Relaxed structures: I4/mmm Ba2HfS4(101) on R-3m Ca2PI(0001)

4 cells of Ba2HfS4(101) on 10 of Ca2PI(0001), with [11-1] along [1-210]; the film is strained by +1.4% and −3.2% in the plane and +0.7% along its normal. The learned potential PET-MAD placed the film on the substrate, for up to three pairs of terminations. DFT then relaxed up to 6 Å on each side of the interface, with the rest of the substrate held and the rest of the film rigid, and the same atoms of each slab alone.

The interface (40 Ba, 60 Ca, 20 Hf, 30 I, 30 P and 80 S atoms), relaxed in r2SCAN+rVV10:
260
Lattice="-8.578 0 0 2.1445 -18.572 0 0 0 60.48" pbc="T T F"
I -0.126 -17.408 6.766
I -2.27 -13.694 6.766
I -4.415 -9.979 6.766
I -6.559 -6.265 6.766
I -0.126 -2.551 6.766
Ca -0.139 -14.941 8.812
Ca -2.283 -11.226 8.812
Ca -4.428 -7.512 8.812
Ca -6.572 -3.798 8.812
Ca -0.139 -0.083 8.812
Ca -2.04 -18.517 8.991
Ca -4.184 -14.802 8.991
Ca -6.329 -11.088 8.991
Ca 0.105 -7.373 8.991
Ca -2.04 -3.659 8.991
P -6.433 -16.097 10.198
P 0 -12.382 10.198
P -2.144 -8.668 10.198
P -4.289 -4.954 10.198
P -6.433 -1.239 10.198
P -2.151 -16.102 10.434
P -4.295 -12.388 10.434
P -6.44 -8.674 10.434
P -0.006 -4.959 10.434
P -2.15 -1.245 10.434
Ca -4.344 -17.368 11.674
Ca -6.488 -13.654 11.674
Ca -0.055 -9.94 11.674
Ca -2.199 -6.225 11.674
Ca -4.344 -2.511 11.674
Ca 0.048 -17.309 11.754
Ca -2.096 -13.595 11.754
Ca -4.241 -9.881 11.754
Ca -6.385 -6.166 11.754
Ca 0.048 -2.452 11.754
I -4.289 -14.858 13.987
I 0 -14.858 13.987
I -6.434 -11.143 13.987
I -2.144 -11.143 13.987
I -4.289 -7.429 13.987
I 0 -7.429 13.987
I -6.433 -3.714 13.987
I -2.144 -3.714 13.987
I -4.289 0 13.987
I 0 0 13.987
Ca -6.434 -16.096 16.27
Ca -2.144 -16.096 16.27
Ca -4.289 -12.381 16.27
Ca 0 -12.381 16.27
Ca -6.434 -8.667 16.27
Ca -2.144 -8.667 16.27
Ca -4.289 -4.952 16.27
Ca 0 -4.952 16.27
Ca -6.434 -1.238 16.27
Ca -2.144 -1.238 16.27
P -4.289 -17.334 17.677
P 0 -17.334 17.677
P -6.434 -13.619 17.677
P -2.145 -13.619 17.677
P -4.289 -9.905 17.677
P 0 -9.905 17.677
P -6.434 -6.191 17.677
P -2.144 -6.191 17.677
P -4.289 -2.476 17.677
P 0 -2.476 17.677
Ca -4.289 -14.858 19.084
Ca 0 -14.858 19.084
Ca -6.434 -11.143 19.084
Ca -2.144 -11.143 19.084
Ca -4.289 -7.429 19.084
Ca 0 -7.429 19.084
Ca -6.433 -3.714 19.084
Ca -2.144 -3.714 19.084
Ca -4.289 0 19.084
Ca 0 0 19.084
I -6.434 -16.096 21.367
I -2.144 -16.096 21.367
I -4.289 -12.381 21.367
I 0 -12.381 21.367
I -6.434 -8.667 21.367
I -2.144 -8.667 21.367
I -4.289 -4.952 21.367
I 0 -4.952 21.367
I -6.434 -1.238 21.367
I -2.144 -1.238 21.367
Ca -0.028 -17.356 23.592
Ca -2.185 -13.632 23.626
Ca -4.32 -9.936 23.614
Ca -6.498 -6.219 23.646
Ca -0.017 -2.488 23.601
Ca -4.252 -17.311 23.666
Ca -6.389 -13.608 23.655
Ca 0.007 -9.867 23.707
Ca -2.095 -6.186 23.697
Ca -4.242 -2.447 23.655
P -6.429 -18.551 24.937
P 0.025 -14.867 24.931
P -6.416 -3.709 24.942
P -2.157 -11.139 24.994
P -4.285 -7.436 24.957
P -6.44 -11.156 25.082
P -2.123 -3.71 25.113
P -4.28 0 25.116
P -4.315 -14.884 25.157
P -0.051 -7.427 25.25
Ca -0.059 -12.438 26.345
Ca -4.33 -4.98 26.314
Ca -6.549 -16.176 26.409
Ca -6.512 -1.267 26.355
Ca -2.023 -16.015 26.468
Ca -2.319 -8.755 26.485
Ca -6.343 -8.622 26.481
Ca -2.012 -1.19 26.503
Ca -4.193 -12.379 26.551
Ca 0.122 -4.815 26.582
I 0.172 -2.287 28.531
I -1.87 -13.569 28.553
I -4.554 -10.036 28.574
I -6.092 -6.052 28.59
I -0.125 -17.37 28.679
Ba -2.884 -16.362 30.967
S -5.652 -17.808 31.08
S -2.442 -8.536 31.122
Ba 0.333 -7.185 31.077
S -4.418 -13.593 31.192
S -1.124 -4.415 31.152
Ba -1.783 -1.257 32.086
Ba -5.057 -10.574 32.191
Ba 1.75 -15.183 32.381
Ba -3.595 -5.883 32.366
S -4.632 -0.304 32.789
S -1.167 -14.695 32.856
S 0.688 -9.657 32.883
S -6.507 -5.45 32.911
Hf -4.898 -18.389 33.378
Hf -1.731 -9.098 33.438
Hf -0.156 -4.404 33.449
S -7.705 -2.176 33.371
Hf -3.397 -13.691 33.466
S -2.396 -11.45 33.456
S -4.213 -16.019 33.783
S -1.001 -6.731 33.821
S 1.31 -17.734 34.302
S -4.065 -8.415 34.342
S -2.422 -3.534 34.347
S -5.658 -12.865 34.429
Ba -1.507 -16.898 35.339
Ba 0.095 -12.193 35.385
Ba -6.876 -7.603 35.374
Ba -5.258 -2.918 35.379
S -2.683 -13.867 35.921
S -1.114 -9.306 35.924
S 0.524 -4.556 35.922
S -6.457 -0.032 35.896
Ba -5.507 -15.597 36.594
Ba -3.899 -10.954 36.594
Ba -2.29 -6.311 36.594
Ba -0.682 -1.668 36.594
S 0.3 -14.839 37.553
S -6.67 -10.196 37.553
S -5.061 -5.553 37.553
S -3.453 -0.91 37.553
S -2.826 -16.437 38.297
Hf -2.013 -14.119 38.3
S -1.218 -11.794 38.297
Hf -0.405 -9.476 38.3
S 0.391 -7.151 38.297
Hf -7.375 -4.833 38.3
S -6.579 -2.508 38.297
Hf -5.766 -0.19 38.3
S -5.931 -18.027 39.058
S -4.323 -13.384 39.058
S -2.714 -8.742 39.058
S -1.106 -4.098 39.058
Ba -0.131 -17.278 40.004
Ba -7.101 -12.635 40.004
Ba -5.493 -7.992 40.004
Ba -3.884 -3.349 40.004
S -1.325 -14.326 40.667
S 0.284 -9.683 40.667
S -6.686 -5.04 40.667
S -5.077 -0.397 40.667
Ba -4.122 -16.011 41.326
Ba -2.513 -11.368 41.326
Ba -0.905 -6.725 41.326
Ba -7.874 -2.082 41.326
S 1.685 -15.253 42.285
S -5.284 -10.61 42.285
S -3.676 -5.967 42.285
S -2.067 -1.324 42.285
S -1.441 -16.85 43.029
Hf -0.628 -14.532 43.032
S 0.168 -12.207 43.029
Hf 0.981 -9.889 43.032
S -6.802 -7.564 43.029
Hf -5.989 -5.246 43.032
S -5.194 -2.921 43.029
Hf -4.381 -0.603 43.032
S -4.546 -18.441 43.791
S -2.937 -13.798 43.791
S -1.329 -9.155 43.791
S 0.28 -4.512 43.791
Ba 1.254 -17.691 44.736
Ba -5.716 -13.049 44.736
Ba -4.107 -8.405 44.736
Ba -2.499 -3.763 44.736
S 0.061 -14.739 45.399
S -6.909 -10.097 45.399
S -5.3 -5.454 45.399
S -3.692 -0.81 45.399
Ba -2.736 -16.424 46.058
Ba -1.128 -11.781 46.058
Ba 0.48 -7.138 46.058
Ba -6.489 -2.495 46.058
S -5.507 -15.666 47.017
S -3.899 -11.023 47.017
S -2.29 -6.38 47.017
S -0.682 -1.737 47.017
S -0.055 -17.264 47.761
Hf 0.757 -14.946 47.764
S -7.025 -12.621 47.761
Hf -6.212 -10.303 47.764
S -5.417 -7.978 47.761
Hf -4.604 -5.66 47.764
S -3.808 -3.335 47.761
Hf -2.995 -1.017 47.764
S -1.552 -14.212 48.523
S 0.057 -9.569 48.523
S -6.913 -4.926 48.523
S -5.305 -0.283 48.523
Ba -4.324 -13.475 49.434
Ba -1.107 -4.189 49.434
Ba -5.931 -18.149 49.551
Ba -2.714 -8.863 49.551
S 1.511 -15.133 50.13
S -5.462 -10.585 50.116
S -3.851 -5.847 50.13
S -2.245 -1.299 50.116
Ba -1.388 -16.851 50.77
Ba -6.749 -7.565 50.77
Ba 0.196 -12.134 50.951
Ba -5.165 -2.848 50.951
S -4.17 -15.864 51.727
S -0.954 -6.578 51.727
S -2.747 -11.688 51.768
S -8.108 -2.402 51.768
Hf -6.552 -15.379 52.432
Hf -3.335 -6.093 52.432
Hf -5.046 -10.654 52.467
Hf -1.83 -1.368 52.467
S 1.532 -17.774 52.706
S -3.829 -8.488 52.706
S -7.215 -9.813 52.896
S -3.998 -0.527 52.896
S -0.259 -14.711 52.977
S -5.62 -5.425 52.977
S -5.83 -13.01 53.137
S -2.613 -3.724 53.137
Ba -2.985 -13.941 53.698
Ba 0.232 -4.655 53.698

The strained slab of I4/mmm Ba2HfS4(101) alone (40 Ba, 20 Hf and 80 S atoms), relaxed in r2SCAN+rVV10:
140
Lattice="-8.578 0 0 2.1445 -18.572 0 0 0 35.84" pbc="T T F"
Ba -3.061 -16.419 6.527
Ba 0.155 -7.132 6.526
S -5.829 -17.844 6.76
S -4.359 -13.591 6.772
S -2.612 -8.559 6.76
S -1.143 -4.306 6.772
Ba -5.053 -10.567 7.818
Ba -1.838 -1.282 7.818
Ba 1.746 -15.139 8.019
Ba -3.617 -5.854 8.02
S -1.205 -14.798 8.369
S 0.661 -9.584 8.365
S -6.566 -5.511 8.368
S -4.701 -0.301 8.366
Hf -4.961 -18.385 9.026
Hf -3.358 -13.705 9.04
Hf -1.741 -9.1 9.025
Hf -0.142 -4.418 9.041
S -2.358 -11.467 9.07
S -7.721 -2.181 9.069
S -4.241 -16.018 9.375
S -1.024 -6.732 9.376
S 1.296 -17.721 10.012
S -5.641 -12.854 10.015
S -4.064 -8.434 10.011
S -2.424 -3.568 10.016
Ba -1.528 -16.902 10.942
Ba -6.888 -7.615 10.942
Ba 0.121 -12.193 11.031
Ba -5.241 -2.907 11.03
S -2.653 -13.886 11.511
S -1.075 -9.31 11.514
S -8.013 -4.6 11.511
S -6.436 -0.024 11.514
Ba -5.49 -15.607 12.203
Ba -3.882 -10.964 12.203
Ba -2.273 -6.321 12.203
Ba -0.665 -1.678 12.203
S 0.317 -14.849 13.162
S -6.653 -10.206 13.162
S -5.044 -5.563 13.162
S -3.436 -0.92 13.162
S -2.809 -16.447 13.906
Hf -1.996 -14.129 13.909
S -1.201 -11.804 13.906
Hf -0.388 -9.486 13.909
S 0.408 -7.161 13.906
Hf -7.358 -4.843 13.909
S -6.562 -2.518 13.906
Hf -5.749 -0.2 13.909
S -5.914 -18.038 14.668
S -4.306 -13.395 14.668
S -2.697 -8.752 14.668
S -1.089 -4.109 14.668
Ba -0.115 -17.288 15.614
Ba -7.084 -12.645 15.614
Ba -5.476 -8.002 15.614
Ba -3.868 -3.359 15.614
S -1.308 -14.336 16.276
S 0.3 -9.693 16.276
S -6.669 -5.05 16.276
S -5.061 -0.407 16.276
Ba -4.105 -16.021 16.935
Ba -2.497 -11.378 16.935
Ba -0.888 -6.735 16.935
Ba -7.858 -2.092 16.935
S 1.702 -15.263 17.894
S -5.267 -10.62 17.894
S -3.659 -5.977 17.894
S -2.051 -1.334 17.894
S -1.424 -16.861 18.639
Hf -0.611 -14.543 18.641
S 0.185 -12.218 18.639
Hf 0.997 -9.9 18.641
S -6.785 -7.575 18.639
Hf -5.972 -5.257 18.641
S -5.177 -2.932 18.639
Hf -4.364 -0.614 18.641
S -4.529 -18.451 19.4
S -2.921 -13.808 19.4
S -1.312 -9.165 19.4
S 0.296 -4.522 19.4
Ba 1.271 -17.702 20.346
Ba -5.699 -13.059 20.346
Ba -4.091 -8.416 20.346
Ba -2.482 -3.773 20.346
S 0.078 -14.75 21.009
S -6.892 -10.107 21.009
S -5.284 -5.464 21.009
S -3.675 -0.821 21.009
Ba -2.719 -16.435 21.668
Ba -1.111 -11.792 21.668
Ba 0.497 -7.149 21.668
Ba -6.472 -2.506 21.668
S -5.49 -15.677 22.626
S -3.882 -11.034 22.626
S -2.274 -6.391 22.626
S -0.665 -1.748 22.626
S -0.038 -17.274 23.371
Hf 0.774 -14.956 23.373
S -7.008 -12.631 23.371
Hf -6.195 -10.313 23.373
S -5.4 -7.988 23.371
Hf -4.587 -5.67 23.373
S -3.791 -3.345 23.371
Hf -2.979 -1.027 23.373
S -1.535 -14.222 24.132
S 0.073 -9.579 24.132
S -6.896 -4.936 24.132
S -5.288 -0.293 24.132
Ba -4.307 -13.486 25.043
Ba -1.09 -4.199 25.043
Ba -5.914 -18.159 25.161
Ba -2.698 -8.873 25.161
S 1.527 -15.144 25.739
S -5.445 -10.595 25.725
S -3.834 -5.858 25.739
S -2.228 -1.309 25.725
Ba -1.371 -16.861 26.379
Ba -6.732 -7.575 26.379
Ba 0.213 -12.144 26.561
Ba -5.148 -2.859 26.561
S -4.154 -15.874 27.337
S -0.937 -6.588 27.337
S -2.73 -11.699 27.377
S -8.091 -2.413 27.377
Hf -6.535 -15.389 28.041
Hf -3.318 -6.103 28.041
Hf -5.03 -10.665 28.077
Hf -1.813 -1.379 28.077
S 1.549 -17.785 28.316
S -3.813 -8.499 28.316
S -7.198 -9.823 28.505
S -3.981 -0.537 28.505
S -0.242 -14.721 28.587
S -5.604 -5.435 28.587
S -5.813 -13.021 28.747
S -2.596 -3.735 28.747
Ba -2.968 -13.951 29.308
Ba 0.249 -4.665 29.308
